Relaxed structures: amorphous Fe40B30Co30

A learned potential made each cell by melting and quenching, and DFT then relaxed it at 0 K.

A cell of the glass, with its volume free (30 B, 30 Co and 40 Fe atoms), relaxed in r2SCAN:
100
Lattice="9.8347 0 0 0 9.8347 0 0 0 9.8347" pbc="T T T"
B 0.917 2.976 0.043
Co 8.219 7.324 0.235
Co 0.652 6.534 0.355
B 8.299 9.301 0.39
Fe 2.436 8.397 0.457
Co 9.552 1.255 0.612
B 2.968 5.334 0.707
Co 8.967 3.796 0.758
Fe 5.097 4.284 0.816
B 6.147 7.183 0.763
B 7.021 3.294 1.041
B 1.456 0.155 1.128
B 5.168 0.719 1.307
B 4.001 2.188 1.349
Co 7.079 5.52 1.282
Fe 7.345 0.937 1.45
Co 1.947 2.051 1.486
Co 1.286 4.479 1.494
Fe 4.685 8.485 1.493
Fe 9.763 8.538 1.824
B 0.106 2.608 2.165
Fe 4.62 6.148 2.335
Fe 2.177 6.75 2.267
Co 7.271 8.104 2.252
Co 3.336 0.407 2.357
Fe 5.711 2.468 2.357
Fe 9.197 6.13 2.388
Fe 3.329 4.015 2.489
B 1.874 8.883 2.602
Fe 0.622 0.725 3.006
Fe 7.613 3.836 2.967
B 9.701 4.092 2.981
Fe 5.803 0.159 3.263
B 5.519 7.778 3.295
B 7.318 1.637 3.557
Co 6.889 6.085 3.638
Fe 3.574 8.268 3.68
Co 8.36 9.667 3.776
Co 3.853 2.091 3.913
Fe 1.557 2.87 3.895
Fe 5.266 4.253 3.93
Co 1.415 5.249 3.863
Fe 0.696 7.983 4.219
Co 9.075 2.376 4.294
B 8.399 7.452 4.307
B 5.833 2.117 4.401
B 2.749 6.608 4.553
Fe 2.226 0.279 4.678
Fe 9.025 5.221 4.681
Co 6.604 8.362 4.795
Co 4.792 6.535 4.856
B 0.088 0.144 4.966
Fe 3.204 4.506 5.315
Fe 4.795 0.24 5.411
Co 7.089 3.792 5.353
B 2.787 2.196 5.598
Fe 7.268 1.089 5.676
B 9.274 6.962 5.845
Co 0.716 3.961 6.042
B 5.327 4.868 5.964
Co 1.337 6.373 6.035
Fe 7.119 6.358 6.035
Fe 3.123 8.164 6.071
Fe 0.814 1.599 6.223
Fe 4.88 2.684 6.189
B 8.758 2.862 6.21
Fe 8.543 8.869 6.292
Fe 0.995 8.967 6.727
Co 3.139 0.716 7.076
Fe 4.125 6.23 7.118
Fe 6.233 8.531 7.066
B 6.51 4.67 7.198
Fe 8.609 4.816 7.19
B 2.24 5.082 7.229
Co 2.482 3.104 7.378
Co 7.066 2.629 7.5
B 9.639 0.588 7.688
Co 5.5 0.811 7.672
Co 9.346 6.94 7.879
Co 4.804 4.15 8.115
B 4.061 2.194 8.224
Fe 9.43 2.672 8.198
Fe 2.028 7.019 8.264
Co 4.262 8.492 8.309
B 2.363 9.103 8.287
B 7.944 8.376 8.385
Co 7.906 0.588 8.532
Fe 6.603 6.487 8.536
Fe 1.529 1.156 8.802
Co 0.898 4.682 8.751
B 3.085 5.145 8.781
Co 7.15 4.238 9.101
Fe 0.246 8.905 9.123
B 8.778 5.482 9.317
Fe 5.73 2.088 9.63
B 7.867 2.341 9.598
Fe 3.696 0.614 9.652
Co 3.052 3.309 9.716
Fe 4.371 6.608 9.671
Fe 6.196 9.095 9.653

A cell of the glass, with its volume free (30 B, 30 Co and 40 Fe atoms), relaxed in r2SCAN:
100
Lattice="9.8361 0 0 0 9.8361 0 0 0 9.8361" pbc="T T T"
Fe 7.41 9.786 0.145
Co 2.555 0.525 0.206
Co 5.79 1.93 0.228
Co 3.011 2.751 0.317
Fe 1.002 4.139 0.37
Co 4.919 9.393 0.705
Co 8.046 2.622 0.832
Fe 6.436 4.6 1.008
Co 3.645 5.011 0.961
Co 5.35 6.756 1.023
Co 0.944 8.642 0.961
B 4.745 3.361 1.15
Co 0.927 1.828 1.335
Fe 7.664 7.399 1.322
Fe 3.249 7.591 1.34
Co 0.099 6.24 1.664
B 8.827 9.493 1.694
B 1.978 5.683 1.936
B 8.143 5.37 2.037
B 6.333 2.7 2.112
Fe 4.378 1.553 2.204
Fe 6.659 0.505 2.269
Co 2.43 3.683 2.541
Co 9.724 3.936 2.531
Co 2.88 9.552 2.457
B 9.537 8.024 2.582
Co 8.606 1.52 2.836
Fe 5.365 8.333 2.86
Co 4.945 3.901 3.095
Fe 0.582 0.056 3.158
Co 3.683 6.007 3.216
Fe 6.328 6.108 3.211
Co 1.536 7.498 3.221
B 0.634 2.1 3.33
Co 7.433 4.042 3.423
Co 7.874 8.642 3.49
Co 2.545 1.598 3.714
B 3.479 7.992 3.675
Fe 8.798 6.341 3.904
Fe 1.281 5.27 4.099
Fe 6.403 1.997 4.177
B 4.369 2.401 4.311
Fe 4.527 0.238 4.384
B 1.378 3.192 4.393
B 9.809 8.402 4.454
Fe 9.109 2.958 4.689
B 4.92 5.258 4.703
B 6.826 7.413 4.757
Co 3.268 4.038 4.937
B 2.776 6.82 4.936
Fe 2.31 9.056 5.041
Fe 8.667 0.428 5.146
Co 4.789 7.347 5.096
Co 6.479 9.346 5.393
Co 0.996 1.342 5.52
B 7.33 3.499 5.598
Fe 0.837 7.005 5.681
Co 6.647 5.574 5.788
Co 3.306 1.694 5.955
Fe 8.913 4.916 5.989
Fe 8.462 7.672 6.117
B 0.429 9.067 6.134
Fe 5.298 3.394 6.216
B 2.303 5.517 6.177
Fe 1.217 3.862 6.295
Fe 6.814 1.576 6.493
Co 4.24 9.341 6.62
Fe 4.367 5.56 6.898
Fe 8.99 2.353 7.029
B 3.255 3.497 6.969
Fe 6.2 7.682 7.072
B 0.165 0.588 7.216
Fe 2.68 7.36 7.18
Fe 2.123 0.093 7.47
B 7.831 6.028 7.467
Co 8.156 9.697 7.53
Fe 7.315 3.915 7.831
Fe 0.226 6.053 7.861
B 0.102 4.038 8.037
B 5.941 2.32 8.12
Fe 5.851 0.074 8.24
Fe 3.96 1.745 8.172
Fe 1.439 2.314 8.233
Fe 0.486 8.421 8.177
Fe 2.453 4.739 8.317
B 7.594 1.728 8.717
Co 6.204 5.926 8.747
Co 8.042 7.534 8.698
Fe 4.388 7.744 8.731
B 3.815 9.629 8.693
Fe 4.812 3.922 8.773
B 9.087 2.977 9.053
B 4.065 5.863 9.102
B 2.438 8.519 9.128
Fe 9.668 0.899 9.3
B 6.266 8.048 9.451
Fe 1.859 6.579 9.62
Fe 8.586 5.146 9.69
B 9.671 7.108 9.756
B 9.076 8.807 9.822

A cell of the glass, with its volume free (30 B, 30 Co and 40 Fe atoms), relaxed in r2SCAN:
100
Lattice="9.8451 0 0 0 9.8451 0 0 0 9.8451" pbc="T T T"
Co 3.484 5.645 0.115
Co 4.695 0.1 0.152
Fe 6.849 3.259 0.247
Fe 0.908 5.7 0.412
Fe 2.879 8.034 0.509
Fe 0.501 1.227 0.708
Fe 2.226 3.251 0.719
Fe 6.041 5.583 0.664
Fe 6.2 8.26 0.719
B 8.328 1.782 0.775
Co 8.164 6.925 0.838
Co 0.558 8.1 1.052
Fe 9.455 3.564 1.2
Fe 4.51 2.417 1.344
Fe 8.403 9.454 1.307
Fe 2.634 0.616 1.398
B 7.936 4.942 1.42
B 4.52 6.817 1.411
Fe 6.511 0.966 1.978
Co 4.049 4.546 2.176
B 4.498 0.701 2.384
Fe 2.584 6.568 2.403
B 2.139 8.66 2.436
Fe 9.562 5.934 2.517
Fe 6.508 3.849 2.633
Co 1.597 4.472 2.596
Fe 4.218 8.514 2.577
Co 8.735 1.695 2.664
B 8.93 8.006 2.669
Co 0.518 9.672 2.912
B 0.777 7.609 3.037
Fe 6.792 7.936 3.047
Fe 1.109 2.189 3.163
Co 5.251 6.251 3.241
Co 8.72 3.856 3.431
Fe 2.952 0.571 3.811
Fe 5.154 2.257 3.808
B 7.203 1.967 3.939
B 1.188 6.206 4.049
Fe 8.078 9.75 3.989
Co 3.09 3.252 4.103
B 5.01 4.363 4.136
Co 5.548 9.753 4.063
Fe 7.771 5.863 4.22
Co 2.077 8.073 4.474
Fe 3.196 5.592 4.665
Fe 0.846 4.209 4.764
Fe 9.389 7.629 4.762
Fe 0.708 0.289 5.111
Co 4.429 7.761 5.085
Co 8.912 2.103 5.201
Fe 6.834 3.629 5.306
B 4.279 1.266 5.426
B 8.775 4.151 5.498
Fe 5.782 5.839 5.601
Fe 6.962 7.997 5.672
Co 6.493 1.141 5.804
Fe 2.052 2.12 5.883
Fe 4.565 3.421 6.081
B 5.059 9.484 6.123
B 2.419 4.241 6.248
Fe 1.182 6.07 6.232
Co 2.989 9.598 6.158
B 2.78 7.522 6.304
Co 8.59 9.632 6.31
Co 8.451 5.743 6.68
B 8.769 7.727 6.8
B 5.238 7.703 6.934
Co 0.922 8.425 6.882
Fe 0.259 3.688 7.013
B 1.353 0.498 7.132
B 9.762 1.51 7.071
B 8.052 3.644 7.139
Fe 3.896 5.831 7.072
B 7.971 1.148 7.514
B 3.059 3.079 7.47
Fe 4.243 1.37 7.554
Co 6.473 2.417 7.747
Co 6.346 4.71 7.664
B 4.272 9.1 7.686
Fe 6.387 9.347 7.796
B 0.34 5.461 8.146
Fe 6.969 6.943 8.239
Co 2.145 4.533 8.337
Fe 2.161 6.923 8.309
Co 1.562 2.073 8.411
Co 9.415 7.238 8.62
Co 8.859 2.457 8.75
B 5.09 5.715 8.726
Fe 2.563 9.697 8.701
Co 9.522 9.803 8.66
Fe 4.484 3.678 8.912
Co 4.64 7.6 8.886
B 1.082 8.427 9.028
Co 8.457 4.93 9.116
B 0.488 3.807 9.176
B 5.376 1.817 9.334
B 7.897 8.582 9.291
Co 7.175 0.772 9.457
B 3.435 1.739 9.482

A cell of the glass, with its volume free (30 B, 30 Co and 40 Fe atoms), relaxed in r2SCAN:
100
Lattice="9.8534 0 0 0 9.8534 0 0 0 9.8534" pbc="T T T"
B 9.726 1.909 0.126
Fe 0.869 8.55 0.103
B 3.185 8.703 0.148
Fe 7.566 2.326 0.223
Co 9.462 4.111 0.18
Co 4.781 4.858 0.299
Co 8.669 7.018 0.316
B 5.715 3.16 0.361
Fe 8.662 0.143 0.833
B 3.43 0.449 0.812
Fe 5.634 1.045 0.779
Fe 3.468 2.605 0.787
Fe 2.136 4.626 1.033
Co 3.022 6.871 0.994
B 1.007 2.903 1.101
Co 1.314 0.885 1.31
Fe 7.264 4.619 1.294
Fe 4.747 8.84 1.478
Co 6.153 6.705 1.738
B 6.764 9.418 1.801
Fe 0.639 6.735 1.898
B 7.385 1.266 2.12
B 0.327 9.047 2.108
Co 9.05 2.482 2.152
Fe 5.858 2.87 2.331
Fe 8.249 8.088 2.325
Fe 2.439 8.723 2.378
Fe 4.418 5.167 2.575
B 4.348 7.291 2.66
Fe 3.782 1.198 2.75
Fe 0.254 4.516 2.793
Co 1.81 2.657 2.931
B 2.498 4.533 2.991
B 6.093 8.293 3.031
B 7.995 4.025 3.115
Fe 9.068 0.424 3.406
Co 6.052 0.512 3.473
Fe 8 6.144 3.637
Fe 2.549 6.499 3.641
Co 6.177 4.388 4.034
Fe 0.368 8.044 3.953
Co 1.794 0.412 4.099
Fe 3.821 3.363 4.1
Fe 4.299 8.908 4.14
Fe 7.534 2.282 4.175
B 5.439 2.22 4.294
Co 5.582 6.789 4.293
B 0.392 6.002 4.436
B 2.333 8.393 4.618
Fe 7.531 8.785 4.597
Co 0.164 2.138 4.743
Fe 1.738 4.447 4.89
Fe 8.87 4.289 5.03
B 2.161 2.38 5.054
Fe 3.863 1.226 5.245
B 3.69 7.346 5.321
Fe 4.05 5.27 5.491
Fe 8.927 6.917 5.806
B 6.963 7.26 5.762
Co 9.841 9.44 5.829
Fe 1.641 7.072 6.029
Co 5.638 3.055 6.116
Fe 6.676 5.299 6.112
Co 7.926 1.316 6.158
B 0.47 5.409 6.222
Fe 5.698 0.372 6.451
B 7.629 3.477 6.608
Co 5.29 7.701 6.64
Fe 3.228 9.039 6.553
Co 1.762 1.135 6.657
B 9.741 1.498 6.683
Co 0.777 3.378 6.727
Co 3.266 3.098 6.813
B 3.537 6.728 6.995
Co 7.745 8.851 6.971
B 3.727 1.091 7.317
Co 2.219 5.16 7.415
Co 8.887 4.933 7.49
B 1.324 9.054 7.495
B 6.808 2.241 7.579
Co 4.76 5.097 7.691
Co 9.776 7.636 7.848
Fe 7.254 6.809 7.937
Fe 8.879 2.613 8.143
Co 9.753 0.347 8.35
Fe 2.5 7.637 8.424
Fe 4.892 2.369 8.504
Fe 6.741 4.116 8.54
Co 7.14 0.568 8.568
Fe 4.754 9.588 8.704
Co 2.443 0.41 8.864
Co 1.612 2.721 8.921
B 3.286 3.972 8.851
B 8.494 8.704 8.95
Fe 4.82 7.16 9.136
B 3.129 5.71 9.17
B 8.149 5.4 9.262
Fe 0.885 5.957 9.261
B 6.549 6.062 9.725
Co 6.701 8.434 9.846
